Relaxed structures from a DFT study of interstitial H in amorphous InGaZnO4

They can include metastable forms and reference structures, such as a clean host or a free molecule. Learned potentials proposed many of the starting structures, and made any amorphous part.

A periodic cell (24 Ga, 1 H, 24 In, 96 O and 24 Zn atoms, charge -1), relaxed in r2SCAN:
169
Lattice="12.9229 0 0 0 12.9229 0 0 0 12.9229" pbc="T T T"
O 5.839 0.725 0.07
Ga 11.197 1.934 0.066
O 9.717 2.991 0.071
O 8.508 8.311 0.1
Ga 7.029 4.981 0.251
Ga 12.717 10.823 0.26
In 3.845 0.439 0.615
O 1.56 3.977 0.691
O 8.799 5.475 0.734
O 11.258 9.879 0.736
O 10.777 0.18 0.79
Ga 9.649 7.076 1.035
O 6.422 10.434 0.958
Ga 3.337 4.177 1.23
O 4.68 8.134 1.329
In 6.766 8.389 1.262
O 3.418 11.087 1.295
O 7.988 12.847 1.453
Ga 0.267 0.765 1.597
O 0.365 11.834 1.607
O 12.04 2.289 1.74
O 6.891 3.72 1.687
O 2.156 0.914 1.803
Zn 6.588 1.183 1.841
Ga 1.762 6.946 1.854
In 9.21 3.795 2.018
In 12.77 4.329 1.998
Ga 5.154 11.066 2.076
Ga 9.604 0.015 2.213
O 3.208 5.849 2.207
Zn 2.118 11.835 2.545
O 5.003 12.848 2.468
O 10.375 7.713 2.573
Zn 10.923 9.609 2.633
O 2.208 8.542 2.687
O 3.608 3.281 2.829
O 0.363 6.277 2.831
O 7.228 7.203 2.825
O 10.929 4.561 2.949
Ga 4.026 8.428 2.991
O 9.51 1.667 3.173
O 10.257 11.522 3.203
O 0.207 0.775 3.539
O 4.896 9.982 3.51
Ga 6.71 3.701 3.593
O 6.514 1.839 3.716
In 2.055 2.117 3.732
Zn 11.104 6.379 3.792
O 0.447 3.451 3.908
O 8.417 4.335 3.912
Zn 3.801 4.999 3.856
In 11.496 2.183 3.981
O 12.271 9.873 4.084
Zn 1.27 9.404 4.184
Zn 5.061 0.617 4.327
O 5.659 4.959 4.341
Ga 6.338 6.689 4.294
O 1.698 11.29 4.278
O 4.612 7.466 4.429
In 12.378 12.021 4.56
Zn 8.206 1.352 4.723
O 7.94 9.806 4.716
Zn 0.975 6.367 4.754
Zn 9.159 11.276 4.772
O 3.267 0.991 4.876
H 11.096 0.582 4.972
Zn 6.007 10.198 5.058
O 2.727 5.527 5.401
O 10.303 7.732 5.435
O 12.212 5.776 5.472
Zn 9.265 4.047 5.613
O 1.605 8.048 5.559
O 5.101 12.031 5.599
Ga 8.572 8.366 5.668
Zn 11.393 9.328 5.723
O 8.178 12.628 5.837
O 11.049 3.085 5.887
Zn 12.873 3.966 5.887
O 7.166 7.176 5.864
Zn 3.435 7.376 5.928
In 2.755 12.203 5.937
O 7.865 2.747 6.003
O 10.768 11.307 6.077
O 1.733 3.023 6.328
O 0.605 12.741 6.391
Ga 2.881 4.371 6.827
Zn 10.939 6.341 6.811
Zn 6.492 12.034 6.922
O 5.914 9.841 6.975
O 2.505 10.434 6.963
Zn 1.262 9.009 7.246
O 4.563 3.773 7.306
O 9.668 4.914 7.398
O 12.342 9.554 7.419
O 8.66 8.781 7.496
In 9.418 12.383 7.581
In 0.995 1.596 7.712
Ga 7.691 2.208 7.696
O 4.131 7.744 7.716
Zn 4.14 9.887 7.675
O 2.926 0.609 7.846
In 6.601 8.066 7.842
In 12.392 11.648 7.785
O 6.283 1.01 7.915
In 10.848 2.857 8.111
O 12.802 3.534 8.097
O 9.302 1.453 8.195
In 4.448 1.963 8.316
O 2.301 5.374 8.289
O 12.052 0.874 8.483
O 11.283 7.174 8.478
Zn 5.783 4.639 8.636
In 10.4 9.106 8.63
O 7.605 11.785 8.638
O 6.915 6.2 8.759
O 7.506 3.602 8.889
Ga 8.561 5.172 8.864
Ga 2.968 6.991 8.936
O 10.557 11.239 8.884
O 1.439 8.049 9.023
Zn 0.786 4.637 9.299
O 4.114 10.852 9.357
O 0.865 11.711 9.472
Ga 12.68 7.49 9.608
Ga 6.486 12.901 9.732
In 2.893 12.527 9.794
O 6.324 8.738 9.942
O 4.716 3.551 9.995
O 10.268 3.741 10.018
O 4.761 0.768 10.064
O 1.53 1.466 10.077
Zn 8.098 10.606 10.155
O 9.062 8.933 10.302
O 11.905 8.973 10.408
In 12.603 0.44 10.485
O 8.967 5.969 10.479
O 3.792 6.488 10.501
Zn 0.4 10.228 10.544
O 12.801 5.915 10.55
Ga 5.19 10.047 10.585
O 7.416 1.195 10.738
In 8.812 2.647 11.04
O 1.874 4.302 10.979
Ga 3.709 4.696 10.975
In 7.63 7.451 11.018
O 6.398 11.412 11.003
O 10.599 1.104 11.232
In 10.736 5.342 11.445
In 5.644 2.239 11.551
O 11.986 11.632 11.628
O 7.086 3.757 11.805
O 4.03 9.266 11.797
O 9.002 11.178 11.892
O 2.938 12.251 11.889
In 1.749 2.419 11.982
In 10.303 9.132 11.983
Ga 10.302 12.37 12.058
Ga 0.844 5.409 12.217
O 1.171 9.93 12.323
O 0.086 1.313 12.518
O 10.844 7.136 12.521
In 4.089 7.175 12.533
Ga 2.89 10.508 12.544
O 6.356 6.676 12.551
O 3.694 2.403 12.653
O 4.25 4.991 12.724
O 12.185 4.607 12.787
Zn 7.227 11.912 12.822
O 1.807 6.838 12.912

A periodic cell (24 Ga, 1 H, 24 In, 96 O and 24 Zn atoms, charge -1), relaxed in HSE06:
169
Lattice="12.9229 0 0 0 12.9229 0 0 0 12.9229" pbc="T T T"
O 5.821 0.74 0.063
Ga 11.197 1.926 0.082
O 9.703 2.955 0.111
O 8.502 8.312 0.097
Ga 7.041 4.982 0.25
Ga 12.742 10.807 0.245
In 3.843 0.441 0.598
O 1.543 3.987 0.692
O 8.805 5.48 0.731
O 11.284 9.867 0.713
O 10.803 0.17 0.812
Ga 9.654 7.079 1.022
O 6.433 10.428 0.983
Ga 3.309 4.209 1.24
O 4.691 8.116 1.322
In 6.768 8.388 1.267
O 3.426 11.085 1.288
O 8.005 12.882 1.411
Ga 0.271 0.754 1.578
O 0.389 11.83 1.576
O 12.049 2.284 1.744
O 6.907 3.74 1.689
O 2.162 0.911 1.787
Zn 6.585 1.174 1.834
Ga 1.755 6.948 1.856
In 9.217 3.811 2.018
In 12.762 4.322 1.998
Ga 5.148 11.06 2.078
Ga 9.601 0.01 2.21
O 3.201 5.862 2.22
O 10.384 7.726 2.55
Zn 2.122 11.838 2.537
O 5.001 12.841 2.455
Zn 10.908 9.635 2.618
O 2.213 8.538 2.684
O 3.574 3.295 2.825
O 0.369 6.265 2.835
O 7.222 7.225 2.834
O 10.929 4.59 2.915
Ga 4.03 8.414 2.98
O 9.528 1.642 3.191
O 10.187 11.486 3.173
O 0.223 0.753 3.518
O 4.9 9.966 3.501
Ga 6.723 3.7 3.585
O 6.509 1.843 3.707
In 2.049 2.101 3.701
Zn 11.119 6.391 3.767
O 0.434 3.417 3.9
O 8.435 4.302 3.912
Zn 3.807 5.001 3.866
In 11.51 2.141 3.974
O 12.273 9.91 4.083
Zn 1.271 9.41 4.175
Zn 5.043 0.616 4.314
O 5.673 4.962 4.322
Ga 6.335 6.696 4.296
O 1.715 11.296 4.279
O 4.604 7.454 4.422
In 12.428 12.024 4.591
Zn 8.198 1.359 4.723
O 7.935 9.815 4.745
Zn 0.969 6.366 4.769
Zn 9.157 11.282 4.782
H 11.12 0.53 4.937
O 3.246 0.992 4.871
Zn 5.997 10.195 5.067
O 2.72 5.513 5.411
O 10.306 7.755 5.436
O 12.206 5.764 5.473
Zn 9.277 4.012 5.621
O 1.596 8.054 5.556
O 5.099 12.036 5.599
Ga 8.572 8.372 5.673
Zn 11.395 9.355 5.722
O 8.184 12.637 5.846
O 11.052 3.04 5.881
Zn 12.851 3.944 5.873
O 7.165 7.189 5.857
Zn 3.425 7.369 5.924
In 2.756 12.21 5.941
O 7.856 2.744 6.01
O 10.766 11.328 6.088
O 1.696 3.025 6.366
O 0.607 12.732 6.411
Ga 2.856 4.363 6.84
Zn 10.931 6.352 6.806
Zn 6.496 12.058 6.917
O 5.91 9.832 6.986
O 2.523 10.445 6.955
Zn 1.266 9.03 7.243
O 4.527 3.752 7.32
O 9.68 4.9 7.411
O 12.345 9.577 7.419
O 8.667 8.766 7.503
In 9.418 12.392 7.578
In 0.984 1.589 7.734
Ga 7.69 2.207 7.702
O 4.098 7.746 7.718
Zn 4.139 9.879 7.699
In 6.618 8.075 7.845
In 12.384 11.655 7.805
O 2.918 0.619 7.862
O 6.28 1.018 7.92
In 10.834 2.868 8.134
O 12.778 3.506 8.139
O 9.311 1.459 8.175
In 4.447 1.953 8.325
O 2.286 5.376 8.295
O 12.058 0.853 8.503
O 11.29 7.198 8.465
Zn 5.767 4.628 8.622
In 10.398 9.11 8.633
O 7.613 11.807 8.642
O 6.898 6.193 8.701
Ga 8.528 5.184 8.841
O 7.495 3.61 8.871
Ga 2.952 6.991 8.941
O 10.537 11.232 8.873
O 1.43 8.054 9.021
Zn 0.775 4.637 9.303
O 4.117 10.848 9.38
O 0.872 11.713 9.472
Ga 12.676 7.502 9.603
Ga 6.493 12.907 9.741
In 2.897 12.524 9.798
O 6.328 8.71 9.949
O 4.706 3.555 10.007
O 4.767 0.764 10.059
O 1.526 1.457 10.093
O 10.259 3.724 10.058
Zn 8.144 10.645 10.159
O 9.07 8.948 10.309
O 8.958 5.983 10.45
O 11.906 8.981 10.405
In 12.612 0.441 10.497
O 12.791 5.927 10.543
O 3.766 6.485 10.509
Zn 0.418 10.221 10.536
Ga 5.215 10.039 10.583
O 7.411 1.221 10.726
O 1.858 4.304 10.989
Ga 3.693 4.694 10.984
In 7.652 7.467 11.038
O 6.42 11.406 11
In 8.81 2.647 11.089
O 10.611 1.099 11.259
In 10.74 5.358 11.41
In 5.637 2.243 11.545
O 12.01 11.641 11.63
O 7.084 3.747 11.817
O 4.061 9.266 11.805
O 9.033 11.183 11.901
O 2.959 12.242 11.883
In 1.744 2.427 11.981
In 10.312 9.134 11.978
Ga 10.334 12.366 12.082
Ga 0.83 5.415 12.219
O 1.197 9.928 12.308
O 0.091 1.326 12.523
O 6.365 6.667 12.543
O 10.819 7.138 12.49
In 4.099 7.173 12.526
Ga 2.912 10.505 12.536
O 3.68 2.394 12.628
O 4.225 4.999 12.73
O 12.169 4.63 12.783
Zn 7.24 11.891 12.829
O 1.8 6.833 12.921

A periodic cell (24 Ga, 1 H, 24 In, 96 O and 24 Zn atoms, charge -1), relaxed in r2SCAN:
169
Lattice="12.9229 0 0 0 12.9229 0 0 0 12.9229" pbc="T T T"
O 5.855 0.607 0.125
Ga 6.839 4.977 0.248
Ga 12.761 10.807 0.193
O 11.333 9.819 0.646
O 10.78 0.209 0.748
In 3.839 0.391 0.678
O 1.758 4.018 0.762
Ga 9.627 7.015 0.83
O 8.522 5.536 1.006
O 6.507 10.371 1.052
Ga 3.703 4.123 1.255
In 6.914 8.325 1.331
O 3.388 10.984 1.316
O 4.87 8.065 1.389
O 5.823 4.081 1.532
O 8.09 12.762 1.45
Ga 0.223 0.703 1.599
O 0.379 11.777 1.594
O 12.048 2.261 1.718
Ga 1.919 6.791 1.841
O 2.101 0.885 1.888
Zn 6.584 0.863 1.937
In 12.778 4.339 1.931
In 9.8 4.193 2.06
Ga 5.121 10.914 2.072
O 3.461 5.849 2.184
Ga 9.709 12.754 2.21
O 10.223 7.791 2.354
Zn 10.976 9.546 2.534
O 4.945 12.692 2.499
Zn 2.148 11.826 2.571
O 2.295 8.424 2.654
O 0.512 6.155 2.787
O 3.618 3.276 2.964
Ga 4.09 8.304 3.005
O 7.44 7.342 3.149
O 8.319 3.388 3.193
Ga 6.514 3.619 3.2
O 10.293 11.29 3.156
O 12.894 0.651 3.575
O 9.787 1.007 3.646
O 4.839 9.91 3.559
O 6.341 1.771 3.652
In 2.037 2.192 3.769
Zn 9.301 7.083 3.827
In 11.486 2.158 3.929
O 0.338 3.416 3.885
Zn 3.913 5.011 3.897
O 12.312 9.697 4.027
Zn 1.314 9.275 4.093
Zn 4.956 0.59 4.33
O 5.848 4.902 4.339
O 9.984 5.329 4.341
O 1.696 11.181 4.27
Zn 8.154 1.572 4.548
Ga 6.351 6.66 4.469
O 4.643 7.382 4.483
In 12.492 11.803 4.495
H 10.936 5.483 4.588
Zn 0.873 6.337 4.712
Zn 9.144 11.446 4.723
O 3.135 0.863 4.786
O 7.847 9.996 4.781
Zn 5.894 10.273 5.107
O 2.75 5.503 5.377
O 10.06 7.945 5.516
O 1.585 7.995 5.541
Zn 9.359 4.043 5.649
O 12.303 5.692 5.677
Zn 11.348 9.372 5.661
O 5.021 12.053 5.659
O 7.907 2.877 5.949
O 11.125 2.867 5.887
Zn 3.386 7.339 5.935
Ga 8.378 8.678 5.906
O 10.862 11.496 5.944
O 8.133 12.705 5.863
Zn 12.912 3.906 5.962
O 7.162 7.252 6.007
In 2.728 12.153 5.961
O 1.806 2.987 6.26
O 0.615 12.754 6.353
Ga 2.923 4.362 6.801
Zn 10.909 6.389 6.767
Zn 6.479 12.124 6.916
O 5.855 9.838 7.007
O 2.45 10.406 6.993
Zn 1.19 8.979 7.188
O 4.605 3.796 7.331
O 12.287 9.597 7.347
O 9.733 4.921 7.408
Ga 7.724 2.244 7.621
In 9.357 12.386 7.562
In 1.065 1.574 7.683
O 4.126 7.738 7.705
O 8.524 9.017 7.682
Zn 4.092 9.906 7.717
In 12.389 11.693 7.755
O 2.974 0.617 7.865
O 6.315 1.069 7.906
In 6.46 8.048 7.939
In 10.923 2.759 8.093
O 12.886 3.46 8.088
O 9.302 1.45 8.168
O 2.324 5.354 8.265
In 4.488 1.988 8.371
O 11.236 7.213 8.449
O 12.12 0.873 8.501
In 10.403 9.14 8.623
Zn 5.864 4.636 8.661
O 7.568 11.789 8.658
O 10.551 11.268 8.81
O 7.563 3.588 8.892
Ga 8.696 5.11 8.915
O 6.992 6.213 8.867
Ga 2.931 6.997 8.905
O 1.397 8.046 8.969
Zn 0.819 4.612 9.282
O 4.047 10.813 9.43
O 0.892 11.732 9.438
Ga 12.648 7.463 9.581
In 2.918 12.557 9.843
Ga 6.53 12.902 9.775
O 10.281 3.722 9.877
O 4.798 3.518 10.011
O 6.331 8.763 9.977
O 4.81 0.748 10.095
Zn 8.047 10.512 10.112
O 1.629 1.47 10.164
O 9.083 8.879 10.29
O 3.818 6.535 10.431
O 11.924 8.984 10.368
In 12.692 0.459 10.505
O 12.862 5.902 10.508
Zn 0.447 10.214 10.461
O 9.01 5.85 10.575
Ga 5.184 10.051 10.629
O 7.457 1.169 10.803
O 1.94 4.28 10.937
Ga 3.753 4.733 10.858
In 7.647 7.372 10.939
In 8.828 2.664 10.977
O 6.413 11.388 11.034
O 10.628 1.109 11.2
In 10.844 5.155 11.429
In 5.676 2.184 11.647
O 12.019 11.648 11.594
O 9.043 11.148 11.845
O 7.135 3.667 11.924
In 10.338 9.106 11.928
O 4.081 9.251 11.87
O 2.957 12.237 11.94
Ga 10.322 12.371 12.001
In 1.806 2.481 12.095
Ga 1.023 5.42 12.195
O 1.192 9.908 12.243
O 10.856 7.023 12.415
O 0.124 1.322 12.527
O 6.368 6.697 12.496
In 4.173 7.172 12.532
Ga 2.889 10.478 12.543
O 4.254 5.025 12.582
O 9.977 3.304 12.72
O 12.406 4.555 12.705
O 3.774 2.369 12.769
Zn 7.28 11.818 12.831
Ga 11.23 1.972 12.919
O 1.926 6.867 12.896
O 8.503 8.292 12.919

A periodic cell (24 Ga, 1 H, 24 In, 96 O and 24 Zn atoms, charge -1), relaxed in HSE06:
169
Lattice="12.9229 0 0 0 12.9229 0 0 0 12.9229" pbc="T T T"
Ga 11.238 1.953 0.017
O 8.485 8.287 0.012
O 5.809 0.618 0.102
Ga 6.85 4.976 0.24
Ga 12.793 10.769 0.164
O 11.365 9.789 0.619
In 3.817 0.399 0.666
O 10.85 0.173 0.785
O 1.737 4.028 0.76
Ga 9.616 7.011 0.833
O 8.532 5.523 1.002
O 6.542 10.416 1.105
Ga 3.684 4.148 1.253
O 3.406 10.988 1.308
O 8.126 12.92 1.318
O 4.916 8.046 1.385
In 6.941 8.383 1.377
O 5.824 4.096 1.521
O 0.424 11.751 1.543
Ga 0.198 0.662 1.592
O 12.072 2.245 1.722
Ga 1.914 6.789 1.84
O 2.086 0.873 1.888
Zn 6.572 0.892 1.898
In 12.749 4.337 1.945
In 9.805 4.172 2.041
Ga 5.121 10.937 2.085
O 3.459 5.862 2.191
Ga 9.683 12.751 2.188
O 10.24 7.783 2.342
Zn 10.956 9.569 2.509
O 4.941 12.714 2.486
O 2.303 8.423 2.646
Zn 2.143 11.804 2.56
O 0.526 6.133 2.793
O 3.608 3.289 2.945
Ga 4.099 8.296 2.983
O 10.061 11.207 3.063
O 8.319 3.378 3.158
Ga 6.521 3.633 3.179
O 7.457 7.364 3.159
O 4.847 9.9 3.543
O 12.854 0.595 3.554
O 9.792 0.993 3.628
O 6.336 1.786 3.628
In 2.049 2.176 3.712
Zn 9.333 7.092 3.828
In 11.495 2.127 3.928
O 0.351 3.365 3.881
Zn 3.922 5.014 3.898
O 12.305 9.773 4.012
Zn 1.303 9.279 4.077
Zn 4.945 0.607 4.316
O 5.863 4.916 4.316
O 1.74 11.185 4.284
O 9.977 5.34 4.383
Zn 8.163 1.611 4.507
Ga 6.357 6.672 4.464
O 4.646 7.386 4.47
H 10.933 5.47 4.596
In 12.587 11.821 4.605
Zn 0.875 6.324 4.724
Zn 9.108 11.444 4.71
O 3.124 0.89 4.8
O 7.813 9.994 4.833
Zn 5.864 10.257 5.125
O 2.76 5.491 5.388
O 1.579 8.002 5.528
O 10.059 7.974 5.517
Zn 11.328 9.422 5.642
Zn 9.393 4.032 5.681
O 12.318 5.663 5.692
O 5.018 12.065 5.655
O 11.134 2.836 5.886
O 7.923 2.878 5.939
Zn 3.384 7.337 5.923
Ga 8.369 8.67 5.922
O 10.866 11.522 5.914
O 8.138 12.709 5.868
Zn 12.903 3.869 5.969
O 7.152 7.25 6.011
In 2.759 12.171 5.978
O 1.784 2.988 6.33
O 0.631 12.744 6.393
Ga 2.905 4.363 6.821
Zn 10.918 6.379 6.764
Zn 6.487 12.149 6.902
O 5.834 9.828 7.026
O 2.465 10.421 6.987
Zn 1.191 8.999 7.173
O 4.578 3.786 7.349
O 12.291 9.63 7.326
O 9.76 4.898 7.45
In 9.359 12.4 7.542
Ga 7.727 2.245 7.606
In 1.065 1.575 7.738
O 4.102 7.734 7.706
O 8.522 8.984 7.699
Zn 4.078 9.894 7.753
In 12.388 11.696 7.792
O 2.975 0.624 7.885
O 6.314 1.081 7.896
In 6.459 8.051 7.943
O 9.31 1.455 8.14
In 10.913 2.762 8.126
O 12.859 3.437 8.134
O 2.305 5.367 8.273
In 4.494 1.984 8.371
O 11.253 7.246 8.42
O 12.126 0.856 8.532
In 10.395 9.138 8.623
Zn 5.848 4.63 8.657
O 7.58 11.809 8.656
O 6.979 6.212 8.848
O 10.53 11.257 8.772
O 7.544 3.595 8.857
Ga 8.655 5.115 8.904
Ga 2.916 7.004 8.911
O 1.387 8.063 8.971
Zn 0.805 4.622 9.285
O 0.901 11.726 9.446
O 4.034 10.8 9.466
Ga 12.641 7.469 9.577
Ga 6.54 12.908 9.773
O 10.274 3.682 9.932
In 2.925 12.557 9.852
O 4.778 3.521 10.022
O 6.329 8.741 9.978
O 4.818 0.744 10.079
Zn 8.086 10.545 10.118
O 1.624 1.458 10.17
O 9.085 8.888 10.301
O 3.792 6.534 10.437
O 11.92 8.989 10.361
Zn 0.49 10.176 10.439
In 12.702 0.447 10.526
O 9.014 5.861 10.545
O 12.843 5.912 10.504
Ga 5.207 10.043 10.629
O 7.446 1.19 10.791
O 1.92 4.283 10.946
Ga 3.731 4.736 10.865
In 7.655 7.375 10.941
In 8.834 2.645 11.038
O 6.434 11.383 11.025
O 10.63 1.086 11.243
In 10.841 5.16 11.415
In 5.662 2.189 11.636
O 12.043 11.642 11.594
O 7.134 3.647 11.933
In 10.338 9.09 11.928
O 4.123 9.252 11.892
O 9.073 11.145 11.858
O 2.965 12.232 11.938
Ga 10.359 12.35 12.043
In 1.791 2.494 12.095
Ga 1.013 5.42 12.212
O 1.231 9.889 12.218
O 10.817 7.019 12.397
O 0.129 1.33 12.518
O 6.372 6.664 12.451
In 4.202 7.169 12.528
Ga 2.917 10.475 12.536
O 4.227 5.034 12.584
O 12.384 4.585 12.714
O 3.748 2.367 12.752
O 9.974 3.268 12.764
Zn 7.288 11.836 12.823
O 1.926 6.862 12.902

A periodic cell (24 Ga, 24 In, 96 O and 24 Zn atoms), relaxed in r2SCAN:
168
Lattice="12.9229 0 0 0 12.9229 0 0 0 12.9229" pbc="T T T"
Ga 12.865 10.69 0.133
O 5.981 0.613 0.165
O 0.059 1.646 0.22
Ga 11.163 2.125 0.176
Ga 6.805 5.038 0.222
O 11.395 9.782 0.65
In 3.968 0.391 0.738
Ga 9.662 7.046 0.808
O 10.738 0.397 0.944
O 8.544 5.566 0.935
O 1.873 3.843 1
O 6.508 10.294 0.997
Ga 3.749 4.253 1.289
In 6.928 8.272 1.323
O 4.88 7.961 1.396
O 3.494 10.909 1.366
O 5.669 4.453 1.542
Ga 0.343 0.503 1.64
O 0.541 11.612 1.555
O 8.072 12.524 1.683
In 9.291 3.884 1.933
Ga 1.851 6.86 1.854
O 2.195 0.802 2.007
Zn 6.804 1.003 1.964
O 11.25 3.054 1.994
In 0.069 4.317 1.97
O 7.613 2.819 2.096
Ga 5.242 10.918 2.109
O 3.308 5.849 2.288
O 10.267 7.741 2.362
Ga 9.685 12.81 2.389
Zn 10.957 9.532 2.528
O 5.046 12.69 2.525
O 2.308 8.473 2.647
Zn 2.277 11.715 2.608
O 0.439 6.193 2.812
O 3.94 3.286 3.022
Ga 4.113 8.3 2.989
Ga 6.115 3.449 3.106
O 7.516 7.291 3.111
O 10.399 11.335 3.26
O 12.597 0.603 3.357
O 4.923 9.871 3.573
O 9.632 1.192 3.706
In 2.258 2.252 3.725
Zn 9.436 6.691 3.7
O 0.446 3.297 3.816
O 9.619 4.791 3.833
O 6.281 1.724 3.904
In 11.436 2.207 3.979
Zn 3.991 5.143 3.965
O 12.298 9.628 4.022
Zn 1.323 9.307 4.075
O 5.934 4.83 4.337
O 1.617 11.213 4.284
Zn 4.965 0.463 4.394
Ga 6.418 6.59 4.396
O 4.67 7.305 4.433
In 12.375 11.772 4.465
Zn 0.925 6.359 4.718
Zn 7.993 1.36 4.771
O 7.923 9.907 4.768
Zn 9.196 11.34 4.84
O 3.149 0.863 4.856
Zn 5.97 10.218 5.132
O 2.767 5.543 5.412
O 10.084 7.629 5.404
O 1.618 8.045 5.524
Zn 9.417 4.057 5.581
Zn 11.548 8.851 5.564
O 4.973 11.968 5.731
Ga 8.462 8.501 5.787
O 11.22 2.922 5.911
Zn 0.064 3.934 5.939
O 12.516 5.748 5.886
Zn 3.434 7.386 5.918
O 8.074 12.607 5.907
O 7.998 2.862 5.972
O 7.138 7.209 5.969
O 10.846 11.773 6.006
In 2.696 12.13 5.966
O 1.842 3.03 6.215
O 0.604 12.769 6.283
Ga 2.928 4.401 6.834
Zn 10.957 6.268 6.777
O 5.881 9.87 7.047
O 2.438 10.427 7.049
Zn 6.45 12.043 6.995
Zn 1.186 9.003 7.171
O 12.24 9.57 7.208
O 4.599 3.817 7.354
O 9.73 4.87 7.383
In 1.009 1.571 7.524
Ga 7.72 2.288 7.65
O 8.598 8.906 7.562
In 9.386 12.461 7.582
O 4.095 7.798 7.697
In 12.369 11.682 7.691
Zn 4.104 9.944 7.755
O 6.315 1.095 7.92
In 6.524 8.08 7.904
O 2.877 0.707 8.001
In 10.937 2.801 8.102
O 0.007 3.42 8.111
O 9.306 1.506 8.219
O 2.304 5.382 8.303
In 4.481 2.006 8.393
O 11.202 7.233 8.417
O 12.116 0.865 8.46
In 10.393 9.177 8.581
Zn 5.832 4.656 8.702
O 7.612 11.835 8.691
Ga 8.645 5.195 8.847
O 6.979 6.222 8.802
O 10.568 11.28 8.814
O 7.575 3.625 8.932
Ga 2.903 7.051 8.886
O 1.363 8.138 9.014
Zn 0.829 4.571 9.309
O 0.868 11.704 9.412
O 4.059 10.864 9.464
Ga 12.589 7.482 9.555
Ga 6.54 0.017 9.795
O 10.355 3.736 9.908
O 6.319 8.741 9.942
In 2.892 12.594 9.944
O 4.746 3.548 10.027
O 4.818 0.772 10.124
Zn 8.177 10.685 10.203
O 9.095 8.986 10.278
O 11.957 9.04 10.345
Zn 0.704 10.037 10.303
O 3.737 6.562 10.42
In 12.606 0.402 10.453
O 1.521 1.359 10.548
O 9.022 5.91 10.503
O 12.824 5.92 10.477
Ga 5.249 10.08 10.611
O 7.48 1.216 10.804
Ga 3.667 4.753 10.844
In 8.786 2.76 10.907
In 7.684 7.447 10.93
O 1.857 4.28 11.03
O 6.471 11.413 11.051
O 10.753 1.182 11.35
In 10.81 5.164 11.452
In 5.687 2.191 11.681
O 12.067 11.76 11.755
O 7.09 3.732 11.899
In 10.372 9.158 11.908
O 4.154 9.264 11.858
O 9.124 11.247 11.939
O 3.062 12.231 12.025
Ga 0.921 5.591 12.094
O 1.308 9.869 12.148
Ga 10.395 12.47 12.21
In 1.817 2.497 12.284
O 6.377 6.745 12.44
O 10.876 7.047 12.372
In 4.189 7.216 12.477
O 4.13 5.103 12.555
Ga 2.983 10.473 12.582
O 9.913 3.418 12.662
O 3.842 2.353 12.816
O 12.444 4.68 12.836
O 1.871 6.905 12.918
O 8.54 8.317 12.903
Zn 7.306 11.82 12.911
